Relaxed surfaces of Hf4ZrC4 (C2/m)

Miller indices refer to the conventional cell with roughly a = 10.9 Å, b = 3.3 Å, c = 8.1 Å, beta = 119.5°. A slab's termination, or an adsorbate's site, needn't be the most stable one. Unless it was free, the lattice is the bulk crystal's, which may come from another functional.

A (001) slab (8 C, 8 Hf and 2 Zr atoms), relaxed in r2SCAN:
18
Lattice="3.3055 0 0 -1.6528 5.4534 0 0 0 27.4778" pbc="T T F"
Hf 0 3.013 7.599
C 1.653 4.355 8.089
Hf 1.653 0.423 8.868
C 0 1.921 9.479
Zr 1.653 3.437 10.268
C 0 4.981 10.935
Hf 0 0.978 11.561
C 1.653 2.461 12.384
Hf 0 3.848 12.968
Hf 1.653 1.605 14.51
C 0 2.992 15.094
Hf 1.653 4.476 15.917
C 1.653 0.473 16.543
Zr 0 2.017 17.209
C 1.653 3.532 17.999
Hf 0 5.03 18.61
C 0 1.099 19.389
Hf 1.653 2.44 19.878

A (31-2) slab (20 C, 20 Hf and 5 Zr atoms), relaxed in r2SCAN:
45
Lattice="7.3502 0 0 -0.0435 7.3704 0 0 0 24.5273" pbc="T T F"
C 2.202 0.791 7.552
C 3.667 3.675 7.6
Hf 5.784 4.554 7.59
C 0.634 5.165 7.608
C 5.137 6.644 7.612
Hf 4.296 1.487 7.699
Hf 1.517 3.002 7.714
Zr 2.894 5.921 7.691
Hf 0.011 7.282 7.717
C 7.31 0.005 9.919
C 4.436 1.517 9.916
C 1.451 3.002 9.889
Hf 3.604 3.706 9.947
C 2.92 5.898 9.928
Hf 5.068 6.725 9.864
Zr 2.201 0.75 9.964
Hf 6.662 2.133 10.001
Hf 0.761 5.192 9.97
Hf 4.372 1.58 12.162
C 0.704 5.208 12.24
Hf 0.075 0.038 12.274
C 2.23 0.738 12.287
C 6.571 2.229 12.255
Zr 1.467 2.973 12.264
C 3.713 3.717 12.273
Hf 2.859 5.908 12.253
Hf 5.912 4.366 12.366
Hf 3.622 3.812 14.527
C 0.014 0.048 14.599
Hf 2.173 0.754 14.558
Hf 6.68 2.24 14.581
C 1.483 2.944 14.638
C 5.848 4.429 14.611
Zr 0.733 5.196 14.563
C 2.974 5.941 14.608
Hf 5.173 6.591 14.663
Zr 0.04 0.025 16.837
Hf 1.417 2.944 16.814
Hf 5.988 4.459 16.828
Hf 2.879 6.034 16.81
C 2.3 0.78 16.919
Hf 4.5 1.392 16.937
C 6.617 2.27 16.928
C 5.104 6.672 16.915
C 0.732 5.155 16.975

A (101) slab (20 C, 20 Hf and 5 Zr atoms), relaxed in r2SCAN:
45
Lattice="3.3055 0 0 0 16.4833 0 0 0 24.411" pbc="T T F"
C 1.653 4.967 7.509
C 1.653 8.28 7.593
Zr 0 9.943 7.634
C 1.653 11.663 7.591
Hf 0 13.178 7.637
C 1.653 14.898 7.578
Hf 0 16.342 7.648
Hf 0 3.528 7.653
Hf 0 6.695 7.666
C 0 0 9.821
C 0 3.312 9.84
Hf 1.653 8.282 9.846
Hf 1.653 1.708 9.926
Zr 1.653 5.02 9.906
C 0 6.696 9.891
C 0 9.969 9.892
Hf 1.653 11.474 9.907
Hf 1.653 14.972 9.947
Hf 0 3.328 12.113
Zr 0 0.05 12.206
C 1.653 1.741 12.182
C 1.653 5.019 12.232
Hf 0 6.515 12.195
Hf 0 10.07 12.216
C 1.653 11.565 12.179
C 1.653 14.843 12.229
Hf 0 13.256 12.298
Hf 1.653 1.612 14.464
Hf 1.653 5.11 14.504
C 0 6.615 14.519
C 0 9.888 14.52
Zr 1.653 11.564 14.505
Hf 1.653 14.876 14.485
C 0 0.101 14.59
Hf 1.653 8.302 14.565
C 0 13.272 14.571
Hf 0 9.889 16.745
Hf 0 0.242 16.763
C 1.653 1.686 16.833
Hf 0 3.406 16.774
C 1.653 4.921 16.82
Zr 0 6.641 16.777
C 1.653 8.304 16.818
Hf 0 13.056 16.758
C 1.653 11.617 16.902

A (201) slab (16 C, 16 Hf and 4 Zr atoms), relaxed in r2SCAN:
36
Lattice="3.3055 0 0 1.6528 11.7793 0 0 0 27.3252" pbc="T T F"
Hf 3.306 1.21 7.608
C 3.306 11.584 7.85
Hf 1.653 9.911 8.278
C 3.306 8.42 8.486
Zr 1.653 6.771 8.863
C 3.306 5.138 9.143
Hf 1.653 3.594 9.439
C 3.306 1.837 9.676
Hf 1.653 0.374 10.122
Hf 3.306 8.694 10.803
C 1.653 7.213 11.094
Hf 3.306 5.542 11.34
C 1.653 3.991 11.674
Zr 3.306 2.346 12.005
C 1.653 0.674 12.37
Hf 1.653 10.916 12.765
C 3.306 9.238 13.002
Hf 1.653 7.786 13.354
Hf 1.653 4.284 13.971
C 3.306 2.831 14.323
Hf 1.653 1.153 14.56
C 1.653 11.396 14.956
Zr 3.306 9.724 15.321
C 1.653 8.079 15.651
Hf 3.306 6.528 15.985
C 1.653 4.857 16.231
Hf 3.306 3.375 16.522
Hf 1.653 11.696 17.203
C 3.306 10.233 17.649
Hf 1.653 8.476 17.887
C 3.306 6.932 18.182
Zr 1.653 5.299 18.462
C 3.306 3.65 18.839
Hf 1.653 2.159 19.047
C 3.306 0.486 19.475
Hf 3.306 10.86 19.717
